Relaxed structures from a DFT study of an O vacancy near the interface of SiO2 on the polar faces of GaN

They can include metastable forms and reference structures, such as a clean host or a free molecule. Learned potentials proposed many of the starting structures, and made any amorphous part.

A reaction's end (Ga79H7N75O72Si33, charge +1), relaxed in r2SCAN:
266
Lattice="11.4786 0 0 -0.4415 11.4701 0 0.483 -0.349 25.1699" pbc="T T T"
N 2.303 8.867 0.435
N 8.457 7.222 0.523
N 4.593 11.134 0.61
N 9.379 4.203 0.706
N 6.248 4.9 0.747
N 3.22 5.752 0.725
N 0.116 6.502 0.724
N 5.41 8.031 0.694
N 1.892 0.484 0.838
N 10.71 9.586 0.827
N 7.721 10.375 0.848
N 10.313 1.207 0.91
N 7.196 1.946 0.901
N 1.008 3.49 0.852
N 4.11 2.742 0.966
Ga 4.071 9.367 1.223
Ga 8.012 5.451 1.276
Ga 1.879 7.083 1.27
Ga 10.253 7.758 1.262
Ga 7.196 8.569 1.335
Ga 1.031 10.112 1.316
Ga 6.759 0.135 1.393
Ga 3.719 0.904 1.357
Ga 8.977 2.452 1.442
Ga 2.762 4.015 1.442
Ga 11.12 4.76 1.368
Ga 4.997 6.221 1.378
Ga 0.564 1.724 1.499
Ga 5.879 3.207 1.529
Ga 9.454 10.909 1.501
N 4.09 9.341 3.225
N 3.678 0.914 3.337
N 11.144 4.747 3.327
N 8.057 5.519 3.266
N 4.986 6.279 3.32
N 1.896 7.07 3.255
N 10.249 7.8 3.252
N 7.189 8.56 3.288
N 1.021 10.094 3.281
N 6.751 0.144 3.353
N 0.582 1.701 3.422
N 8.951 2.462 3.396
N 5.867 3.215 3.444
N 2.765 4.001 3.376
N 9.417 10.869 3.425
Ga 0.118 6.547 3.909
Ga 8.505 7.285 3.943
Ga 5.413 8.073 3.927
Ga 2.347 8.839 3.932
Ga 1.91 0.4 3.965
Ga 10.287 1.194 4.028
Ga 7.19 1.924 4.014
Ga 4.082 2.704 4.005
Ga 0.998 3.499 3.999
Ga 9.373 4.265 3.97
Ga 6.315 5.022 3.988
Ga 3.215 5.795 3.951
Ga 10.741 9.564 3.951
Ga 7.635 10.338 3.977
Ga 4.543 11.102 3.963
N 1.895 0.405 5.922
N 0.997 3.488 5.934
N 9.369 4.272 5.925
N 6.306 5.029 5.941
N 3.231 5.789 5.902
N 0.125 6.547 5.887
N 8.504 7.302 5.911
N 5.428 8.075 5.904
N 2.352 8.851 5.898
N 10.746 9.58 5.91
N 7.636 10.346 5.936
N 4.546 11.112 5.933
N 10.286 1.188 5.979
N 7.174 1.94 5.954
N 4.078 2.719 5.958
Ga 8.939 2.479 6.54
Ga 11.147 4.757 6.535
Ga 1.906 7.061 6.507
Ga 10.268 7.813 6.544
Ga 6.757 0.152 6.57
Ga 3.652 0.918 6.552
Ga 0.596 1.698 6.563
Ga 5.859 3.242 6.557
Ga 2.751 4.021 6.555
Ga 8.055 5.538 6.604
Ga 4.985 6.299 6.579
Ga 7.189 8.572 6.578
Ga 4.114 9.332 6.575
Ga 1.017 10.103 6.569
Ga 9.414 10.844 6.55
N 1.929 7.066 8.441
N 6.768 0.161 8.535
N 3.644 0.927 8.509
N 0.611 1.695 8.526
N 8.921 2.484 8.474
N 5.847 3.256 8.511
N 2.723 4.038 8.501
N 11.141 4.74 8.486
N 10.258 7.82 8.508
N 9.434 10.838 8.51
N 8.037 5.544 8.581
N 4.994 6.304 8.552
N 7.201 8.586 8.553
N 4.132 9.334 8.56
N 1.02 10.113 8.552
Ga 10.272 1.205 9.009
Ga 0.16 6.544 9.006
Ga 7.165 1.973 9.127
Ga 4.052 2.755 9.058
Ga 9.374 4.248 9.14
Ga 2.336 8.816 9.139
Ga 4.545 11.155 9.113
Ga 1.909 0.417 9.214
Ga 0.982 3.488 9.181
Ga 6.267 5.013 9.242
Ga 3.219 5.798 9.181
Ga 8.506 7.321 9.229
Ga 5.473 8.055 9.227
Ga 10.752 9.567 9.195
Ga 7.673 10.365 9.182
N 10.244 1.229 10.892
N 3.99 2.787 10.948
N 0.223 6.548 10.878
N 7.122 1.985 11.087
N 9.356 4.234 11.09
N 3.234 5.793 11.112
N 2.374 8.82 11.094
N 7.741 10.415 11.146
N 4.53 11.177 11.1
N 0.912 3.464 11.216
N 8.499 7.325 11.238
N 10.797 9.516 11.244
N 1.93 0.426 11.284
N 6.219 4.988 11.266
N 5.507 8.091 11.274
Ga 4.129 9.365 11.467
Ga 11.111 4.868 11.613
Ga 9.558 10.947 11.638
Ga 6.773 0.199 11.689
Ga 3.739 1.069 11.711
Ga 0.452 1.612 11.688
Ga 8.919 2.439 11.665
Ga 5.72 3.152 11.708
Ga 10.354 7.631 11.663
Ga 2.727 4.027 11.796
Ga 8.017 5.483 11.783
Ga 1.897 7.022 11.79
Ga 1.098 10.055 11.909
Ga 4.919 6.301 11.963
Ga 7.278 8.687 12.038
O 10.648 6.048 13.085
O 10.996 0.349 13.171
O 4.896 2.017 13.196
H 2.768 3.934 13.322
H 1.695 6.937 13.3
O 8.881 1.916 13.417
O 6.129 11.227 13.444
O 8.181 5.322 13.579
O 1.459 9.739 13.662
O 4.822 6.419 13.804
Si 7.157 10.209 14.118
Si 9.827 0.89 14.21
Si 9.613 5.573 14.249
O 8.524 10.986 14.6
Si 4.973 2.383 14.789
O 6.062 3.597 14.879
Si 2.345 9.438 14.949
O 10.137 4.231 14.965
O 3.111 8.019 14.984
O 3.555 10.562 14.954
Si 3.929 6.628 15.133
O 2.862 5.4 15.307
O 9.599 6.826 15.295
O 3.529 2.815 15.37
O 10.511 1.633 15.471
O 0.982 3.415 15.627
O 6.127 10.068 15.591
O 5.499 1.123 15.688
Si 10.887 3.161 15.913
Si 2.491 3.944 15.915
Si 4.706 11.052 15.947
O 7.36 5.799 16.051
Si 6.772 4.267 16.176
H 6.502 9.508 16.303
O 1.501 9.586 16.305
O 4.803 6.759 16.544
Si 8.5 6.896 16.462
O 7.906 3.253 16.704
O 8.091 8.493 16.66
O 10.446 9.814 16.836
O 5.61 4.393 17.303
O 10.367 3.325 17.457
O 2.569 4.065 17.5
Si 0.451 9.563 17.508
Si 8.987 9.612 17.505
O 4.382 10.712 17.475
O 7.998 10.894 17.664
Si 5.257 5.883 17.864
O 9.101 6.479 17.894
Si 8.841 3.169 18.037
O 0.495 8.135 18.286
O 0.845 10.775 18.52
O 6.59 6.378 18.698
O 8.612 1.766 18.792
Si 2.71 4.823 18.904
O 4.03 5.774 18.896
Si 4.883 -0.208 19.029
Si 7.992 0.295 19
O 9.351 9.175 19.015
O 8.372 4.328 19.077
Si 8.129 5.934 19.086
O 6.404 0.306 19.177
O 3.938 1.096 19.198
O 1.427 5.767 19.186
Si 0.974 7.269 19.584
O 2.885 3.61 19.932
O 4.027 10.008 19.981
Si 1.173 -0.171 20.062
O 2.267 8.013 20.203
O 1.634 1.364 20.277
Si 3.117 2.053 20.254
O 8.131 11.048 20.33
Si 9.417 10.077 20.38
O 8.593 6.583 20.476
O 10.676 11.074 20.499
O 11.22 7.12 20.644
Si 2.866 9.334 20.927
O 1.676 10.422 21.023
Si 9.765 7.333 21.316
O 9.458 8.918 21.48
O 4.003 2.143 21.593
O 5.34 0.013 22.34
O 3.245 8.892 22.442
Si 4.846 1.47 22.785
O 9.664 6.744 22.839
O 5.728 8.962 23.409
O 6.067 2.238 23.532
O 4.912 4.457 23.518
O 11.067 4.596 23.544
O 1.119 7.66 23.509
O 9.78 2.236 23.62
O 8.366 4.42 23.633
O 2.327 5.053 23.563
O 1.118 1.188 23.718
O 6.977 6.567 23.66
O 7.792 -0.244 23.797
O 4.283 6.909 23.803
O 8.326 8.64 23.835
Si 2.3 8.702 23.774
O 1.689 10.217 23.849
Ga 5.606 10.701 23.794
O 9.915 10.658 23.818
O 3.694 1.081 23.926
Ga 0.763 5.908 23.936
Ga 6.606 4.005 23.965
Si 8.529 7.054 23.956
Ga 10.856 0.9 24.107
Si 9.794 3.775 24.05
Si 3.777 5.384 24.098
Si 5.738 7.563 24.094
Si 2.323 0.297 24.247
Si 8.45 10.176 24.247
H 7.653 1.563 25.044
H 1.502 3.093 24.998
H 11.134 9.355 24.98
H 4.66 2.416 25.12

A reaction's end (Ga79H7N75O72Si33, charge +1), relaxed in HSE06:
266
Lattice="11.4786 0 0 -0.4415 11.4701 0 0.483 -0.349 25.1699" pbc="T T T"
N 8.457 7.216 0.52
N 2.302 8.86 0.452
N 4.592 11.125 0.617
N 9.38 4.195 0.712
N 3.224 5.744 0.724
N 0.118 6.49 0.729
N 5.41 8.024 0.7
N 6.246 4.891 0.757
N 10.707 9.573 0.839
N 1.887 0.468 0.863
N 10.311 1.199 0.919
N 7.195 1.936 0.912
N 1.009 3.478 0.86
N 7.718 10.364 0.862
N 4.109 2.731 0.977
Ga 4.072 9.36 1.222
Ga 8.012 5.444 1.267
Ga 1.881 7.072 1.267
Ga 10.253 7.745 1.258
Ga 7.197 8.558 1.33
Ga 1.026 10.098 1.322
Ga 6.755 0.124 1.392
Ga 3.717 0.892 1.355
Ga 8.975 2.443 1.442
Ga 2.763 4.005 1.437
Ga 11.122 4.749 1.366
Ga 4.997 6.214 1.374
Ga 0.561 1.713 1.504
Ga 5.877 3.196 1.53
Ga 9.453 10.9 1.499
N 4.09 9.325 3.228
N 3.677 0.897 3.34
N 11.145 4.73 3.327
N 8.058 5.503 3.263
N 4.985 6.264 3.319
N 1.897 7.054 3.254
N 10.249 7.782 3.252
N 7.189 8.543 3.288
N 1.02 10.076 3.288
N 6.751 0.127 3.356
N 0.581 1.685 3.428
N 8.95 2.445 3.398
N 5.867 3.198 3.446
N 2.765 3.985 3.373
N 9.416 10.852 3.426
Ga 3.214 5.777 3.942
Ga 0.12 6.529 3.898
Ga 8.505 7.267 3.934
Ga 5.412 8.057 3.919
Ga 2.347 8.822 3.926
Ga 10.741 9.547 3.943
Ga 1.91 0.383 3.961
Ga 10.287 1.177 4.022
Ga 7.19 1.907 4.008
Ga 4.082 2.687 3.998
Ga 0.999 3.481 3.994
Ga 9.374 4.247 3.959
Ga 6.314 5.004 3.974
Ga 7.635 10.322 3.969
Ga 4.542 11.087 3.957
N 1.895 0.382 5.92
N 0.998 3.464 5.93
N 9.372 4.245 5.916
N 6.305 5.003 5.928
N 3.228 5.765 5.893
N 0.129 6.523 5.877
N 8.506 7.278 5.908
N 5.426 8.052 5.903
N 2.35 8.829 5.894
N 10.747 9.559 5.903
N 7.637 10.324 5.934
N 4.546 11.092 5.929
N 10.287 1.164 5.976
N 7.175 1.917 5.951
N 4.078 2.696 5.954
Ga 3.651 0.896 6.544
Ga 8.941 2.453 6.531
Ga 5.858 3.217 6.545
Ga 2.752 3.996 6.545
Ga 11.149 4.733 6.52
Ga 1.908 7.038 6.494
Ga 10.276 7.791 6.522
Ga 9.418 10.821 6.536
Ga 6.756 0.131 6.558
Ga 0.597 1.674 6.556
Ga 8.054 5.505 6.578
Ga 4.983 6.269 6.555
Ga 7.189 8.548 6.558
Ga 4.109 9.314 6.558
Ga 1.016 10.082 6.562
N 1.933 7.041 8.428
N 6.769 0.134 8.529
N 3.646 0.899 8.502
N 0.611 1.665 8.521
N 8.925 2.448 8.466
N 5.847 3.225 8.501
N 2.724 4.009 8.492
N 11.142 4.711 8.47
N 4.99 6.264 8.528
N 10.273 7.793 8.485
N 4.124 9.314 8.546
N 1.017 10.088 8.546
N 9.438 10.807 8.5
N 8.035 5.499 8.553
N 7.202 8.554 8.551
Ga 10.276 1.173 9.003
Ga 0.167 6.512 8.987
Ga 7.167 1.948 9.118
Ga 4.052 2.725 9.05
Ga 9.379 4.213 9.118
Ga 2.329 8.79 9.128
Ga 7.68 10.35 9.138
Ga 4.545 11.133 9.108
Ga 1.911 0.39 9.208
Ga 0.982 3.461 9.165
Ga 6.264 4.979 9.227
Ga 3.216 5.768 9.166
Ga 8.531 7.265 9.151
Ga 5.444 8.018 9.157
Ga 10.754 9.538 9.194
N 10.242 1.179 10.888
N 3.991 2.756 10.938
N 0.231 6.512 10.855
N 7.129 1.949 11.075
N 9.361 4.199 11.066
N 3.235 5.767 11.094
N 2.373 8.796 11.082
N 7.751 10.365 11.144
N 4.536 11.151 11.098
N 0.904 3.435 11.194
N 6.218 4.951 11.247
N 8.526 7.258 11.166
N 5.473 8.05 11.222
N 10.795 9.477 11.242
N 1.933 0.4 11.277
Ga 4.115 9.349 11.454
Ga 11.109 4.841 11.594
Ga 7.26 8.595 11.625
Ga 6.784 0.168 11.688
Ga 3.744 1.049 11.722
Ga 0.456 1.587 11.657
Ga 8.927 2.407 11.65
Ga 5.719 3.114 11.714
Ga 10.376 7.59 11.66
Ga 9.572 10.911 11.674
Ga 2.721 3.998 11.776
Ga 8.019 5.426 11.76
Ga 1.9 6.995 11.774
Ga 1.101 10.03 11.916
Ga 4.91 6.246 11.965
O 10.619 6.056 13.043
O 10.942 0.3 13.185
O 4.889 2.05 13.201
H 2.738 3.937 13.305
H 1.674 6.933 13.287
O 8.919 1.963 13.41
O 6.166 11.231 13.416
O 8.173 5.358 13.55
O 1.471 9.759 13.659
O 4.818 6.424 13.785
H 7.353 9.076 13.837
Si 9.833 0.938 14.238
Si 9.598 5.595 14.237
Si 7.036 10.45 14.485
O 8.486 11.132 14.745
Si 4.94 2.438 14.805
O 6.048 3.639 14.881
O 10.123 4.256 14.944
O 3.163 8.081 14.916
Si 2.365 9.484 14.955
O 3.516 10.642 14.988
Si 3.936 6.678 15.122
O 3.489 2.919 15.317
O 2.831 5.486 15.296
O 9.609 6.839 15.271
O 10.588 1.696 15.438
O 5.402 1.205 15.732
O 0.967 3.532 15.669
O 6.063 10.276 15.754
Si 10.885 3.221 15.923
Si 2.483 4.036 15.924
O 7.382 5.822 16.036
Si 4.675 11.105 16.016
Si 6.771 4.302 16.177
O 1.503 9.543 16.302
O 4.795 6.778 16.531
Si 8.523 6.924 16.459
O 7.891 3.275 16.705
O 8.179 8.506 16.651
O 10.483 9.849 16.864
O 5.618 4.439 17.305
O 10.336 3.348 17.454
O 2.613 4.131 17.504
Si 0.478 9.577 17.522
Si 9.011 9.629 17.505
O 4.192 10.826 17.519
O 8.1 10.952 17.68
Si 5.268 5.93 17.858
O 9.12 6.458 17.878
Si 8.813 3.188 18.045
O 0.515 8.158 18.316
O 0.894 10.788 18.527
O 6.606 6.42 18.681
O 8.574 1.801 18.814
Si 2.742 4.864 18.921
O 4.058 5.818 18.911
Si 8.008 0.302 18.994
O 9.358 9.178 19.02
Si 4.872 -0.182 19.058
O 6.42 0.254 19.141
O 8.352 4.348 19.085
Si 8.134 5.956 19.071
O 1.455 5.796 19.212
O 4.002 1.156 19.321
Si 0.985 7.291 19.608
O 2.904 3.647 19.947
O 4.029 10.033 20.021
Si 1.189 -0.147 20.059
O 2.262 8.038 20.249
O 1.637 1.393 20.277
Si 3.114 2.096 20.307
O 8.15 11.073 20.336
Si 9.426 10.092 20.366
O 8.599 6.605 20.46
O 10.692 11.082 20.481
O 11.225 7.127 20.658
Si 2.865 9.365 20.949
O 1.681 10.459 21.045
Si 9.763 7.354 21.305
O 9.468 8.939 21.479
O 3.926 2.198 21.695
O 5.356 0.06 22.343
O 3.24 8.93 22.473
Si 4.82 1.487 22.819
O 9.648 6.755 22.827
O 5.726 8.968 23.423
O 4.937 4.51 23.499
O 1.134 7.644 23.528
O 9.787 2.238 23.631
O 6.023 2.258 23.589
O 11.06 4.602 23.555
O 2.338 5.044 23.572
O 8.366 4.421 23.653
O 6.971 6.572 23.667
O 7.788 -0.243 23.831
O 1.123 1.182 23.753
O 4.269 6.93 23.823
O 8.315 8.641 23.846
Si 2.298 8.698 23.792
Ga 5.603 10.709 23.782
Ga 0.774 5.896 23.935
Si 8.524 7.055 23.95
O 1.652 10.196 23.89
O 9.908 10.655 23.85
O 3.702 1.024 23.968
Ga 6.605 4.016 23.97
Ga 10.855 0.896 24.111
Si 9.795 3.775 24.057
Si 3.784 5.396 24.095
Si 5.735 7.568 24.099
Si 2.314 0.274 24.274
Si 8.443 10.171 24.263
H 1.501 3.071 25.008
H 11.134 9.347 24.994
H 7.65 1.552 25.058
H 4.679 2.399 25.133

A reaction's end (Ga79H7N75O72Si33, charge +1), relaxed in HSE06:
266
Lattice="11.4786 0 0 -0.4415 11.4701 0 0.483 -0.349 25.1699" pbc="T T T"
N 2.312 8.869 0.448
N 8.465 7.227 0.527
N 4.6 11.137 0.624
N 9.387 4.206 0.715
N 3.229 5.753 0.732
N 0.125 6.503 0.736
N 5.418 8.033 0.707
N 1.901 0.483 0.85
N 6.253 4.901 0.756
N 10.718 9.589 0.837
N 10.318 1.21 0.92
N 7.203 1.947 0.913
N 1.015 3.491 0.863
N 7.726 10.374 0.863
N 4.117 2.741 0.975
Ga 4.079 9.37 1.232
Ga 8.018 5.454 1.276
Ga 1.888 7.084 1.278
Ga 10.262 7.761 1.268
Ga 7.204 8.569 1.341
Ga 1.038 10.112 1.323
Ga 6.765 0.136 1.402
Ga 3.726 0.905 1.368
Ga 8.983 2.456 1.449
Ga 2.769 4.015 1.447
Ga 11.128 4.762 1.376
Ga 5.004 6.222 1.383
Ga 0.571 1.724 1.504
Ga 5.884 3.209 1.536
Ga 9.462 10.911 1.506
N 4.097 9.341 3.232
N 3.684 0.914 3.345
N 11.15 4.749 3.334
N 8.063 5.521 3.268
N 4.991 6.281 3.325
N 1.903 7.071 3.261
N 10.255 7.801 3.257
N 7.194 8.56 3.293
N 1.027 10.094 3.287
N 6.757 0.145 3.361
N 0.588 1.702 3.426
N 8.956 2.464 3.402
N 5.873 3.217 3.45
N 2.771 4.003 3.38
N 9.422 10.87 3.43
Ga 0.124 6.548 3.911
Ga 8.511 7.285 3.946
Ga 5.419 8.073 3.93
Ga 2.353 8.84 3.935
Ga 1.915 0.401 3.968
Ga 10.293 1.195 4.029
Ga 7.195 1.926 4.017
Ga 4.088 2.706 4.008
Ga 1.003 3.499 4.001
Ga 9.378 4.268 3.971
Ga 6.321 5.024 3.989
Ga 3.221 5.796 3.954
Ga 10.747 9.565 3.953
Ga 7.641 10.339 3.979
Ga 4.549 11.102 3.968
N 1.899 0.405 5.923
N 1.001 3.489 5.935
N 9.373 4.274 5.926
N 6.311 5.031 5.94
N 3.235 5.79 5.903
N 0.129 6.548 5.888
N 8.509 7.303 5.912
N 5.432 8.075 5.907
N 2.357 8.851 5.901
N 10.75 9.58 5.91
N 7.641 10.346 5.937
N 4.55 11.112 5.935
N 10.29 1.189 5.98
N 7.178 1.941 5.955
N 4.082 2.72 5.96
Ga 3.656 0.919 6.549
Ga 8.943 2.481 6.537
Ga 11.151 4.758 6.533
Ga 1.909 7.061 6.506
Ga 10.272 7.814 6.543
Ga 9.418 10.844 6.547
Ga 6.762 0.153 6.567
Ga 0.601 1.698 6.561
Ga 5.863 3.244 6.555
Ga 2.755 4.022 6.553
Ga 8.059 5.539 6.602
Ga 4.989 6.299 6.577
Ga 7.193 8.572 6.576
Ga 4.118 9.332 6.575
Ga 1.021 10.104 6.567
N 1.93 7.066 8.439
N 6.771 0.162 8.529
N 3.647 0.928 8.504
N 0.614 1.695 8.522
N 8.924 2.485 8.47
N 5.85 3.258 8.508
N 2.725 4.039 8.497
N 11.143 4.74 8.482
N 4.996 6.303 8.548
N 10.261 7.82 8.507
N 7.204 8.586 8.55
N 1.023 10.113 8.546
N 9.437 10.838 8.505
N 8.039 5.545 8.578
N 4.135 9.334 8.56
Ga 10.275 1.205 8.999
Ga 4.054 2.755 9.049
Ga 0.161 6.544 9.002
Ga 7.168 1.974 9.118
Ga 9.376 4.249 9.132
Ga 2.337 8.816 9.132
Ga 4.549 11.156 9.104
Ga 1.911 0.416 9.206
Ga 0.984 3.489 9.175
Ga 6.27 5.014 9.239
Ga 3.221 5.799 9.175
Ga 8.508 7.321 9.223
Ga 5.477 8.053 9.219
Ga 10.756 9.568 9.19
Ga 7.676 10.366 9.172
N 10.247 1.229 10.88
N 3.992 2.787 10.938
N 0.219 6.547 10.874
N 7.123 1.986 11.076
N 9.357 4.234 11.08
N 3.235 5.793 11.105
N 2.375 8.823 11.085
N 7.744 10.417 11.136
N 4.531 11.177 11.088
N 0.909 3.464 11.204
N 8.5 7.325 11.232
N 10.799 9.517 11.236
N 1.933 0.426 11.274
N 6.22 4.989 11.262
N 5.505 8.092 11.264
Ga 4.129 9.367 11.444
Ga 8.922 2.438 11.648
Ga 11.109 4.868 11.605
Ga 9.561 10.948 11.626
Ga 6.774 0.2 11.674
Ga 3.741 1.07 11.693
Ga 0.456 1.612 11.668
Ga 5.72 3.152 11.694
Ga 10.354 7.633 11.651
Ga 2.725 4.025 11.78
Ga 8.022 5.482 11.778
Ga 1.897 7.024 11.775
Ga 1.1 10.056 11.904
Ga 4.917 6.301 11.958
Ga 7.275 8.69 12.014
O 10.644 6.044 13.078
O 10.998 0.355 13.152
O 4.889 2.029 13.186
H 2.76 3.923 13.31
H 1.688 6.944 13.29
O 8.895 1.922 13.399
O 6.129 11.235 13.427
O 8.19 5.313 13.572
O 1.472 9.737 13.655
O 4.799 6.433 13.798
Si 7.157 10.216 14.094
Si 9.831 0.892 14.19
Si 9.616 5.568 14.245
O 8.527 10.99 14.567
Si 4.963 2.377 14.781
O 6.053 3.585 14.89
O 10.148 4.236 14.97
O 3.075 7.994 15.002
Si 2.336 9.423 14.951
O 3.563 10.524 14.962
Si 3.911 6.615 15.131
O 2.854 5.38 15.289
O 9.586 6.818 15.292
O 3.519 2.805 15.361
O 10.51 1.632 15.454
O 0.979 3.4 15.639
O 6.139 10.076 15.576
O 5.477 1.108 15.67
Si 10.883 3.152 15.912
Si 2.485 3.933 15.911
Si 4.708 11.038 15.943
O 7.349 5.789 16.048
Si 6.766 4.258 16.181
H 6.519 9.511 16.277
O 1.483 9.587 16.297
O 4.785 6.732 16.543
Si 8.488 6.884 16.459
O 7.903 3.25 16.706
O 8.086 8.481 16.665
O 10.439 9.792 16.837
O 5.611 4.381 17.31
O 10.358 3.302 17.453
O 2.576 4.068 17.491
Si 0.444 9.55 17.505
Si 8.984 9.595 17.509
O 4.393 10.708 17.472
O 8.003 10.881 17.669
Si 5.251 5.868 17.865
O 9.088 6.462 17.888
Si 8.835 3.156 18.037
O 0.505 8.126 18.287
O 0.83 10.765 18.514
O 6.584 6.363 18.696
O 8.598 1.756 18.788
Si 2.709 4.809 18.902
O 4.031 5.755 18.903
Si 4.887 -0.226 19.029
Si 7.993 0.282 19.001
O 9.352 9.168 19.016
O 8.372 4.316 19.078
Si 8.122 5.919 19.082
O 6.408 0.278 19.185
O 3.949 1.08 19.204
O 1.427 5.753 19.183
Si 0.973 7.254 19.582
O 2.876 3.587 19.919
O 4.02 9.991 19.976
Si 1.172 -0.188 20.056
O 2.266 7.989 20.206
O 1.644 1.341 20.277
Si 3.122 2.036 20.253
O 8.139 11.043 20.329
Si 9.419 10.068 20.377
O 8.591 6.571 20.467
O 10.677 11.063 20.496
O 11.214 7.107 20.636
Si 2.862 9.313 20.922
O 1.668 10.393 21.008
Si 9.76 7.323 21.308
O 9.458 8.907 21.472
O 4.002 2.137 21.594
O 5.35 0.025 22.359
O 3.243 8.883 22.439
Si 4.845 1.477 22.791
O 9.65 6.746 22.833
O 5.728 8.968 23.431
O 6.053 2.257 23.538
O 4.932 4.493 23.515
O 1.133 7.661 23.532
O 9.801 2.248 23.629
O 11.068 4.614 23.558
O 2.342 5.058 23.575
O 1.125 1.179 23.74
O 8.373 4.423 23.651
O 6.98 6.577 23.673
O 7.798 -0.24 23.826
O 4.282 6.926 23.826
O 8.329 8.646 23.845
Si 2.316 8.7 23.785
Ga 5.613 10.707 23.807
O 9.915 10.662 23.842
O 3.697 1.087 23.934
Ga 0.779 5.909 23.949
O 1.717 10.217 23.86
Ga 6.611 4.014 23.97
Si 8.531 7.061 23.961
Ga 10.861 0.903 24.117
Si 9.803 3.785 24.061
Si 3.788 5.397 24.107
Si 5.744 7.57 24.109
Si 2.335 0.296 24.261
Si 8.453 10.177 24.267
H 1.508 3.092 25.011
H 11.14 9.359 24.993
H 7.66 1.562 25.059
H 4.667 2.406 25.13
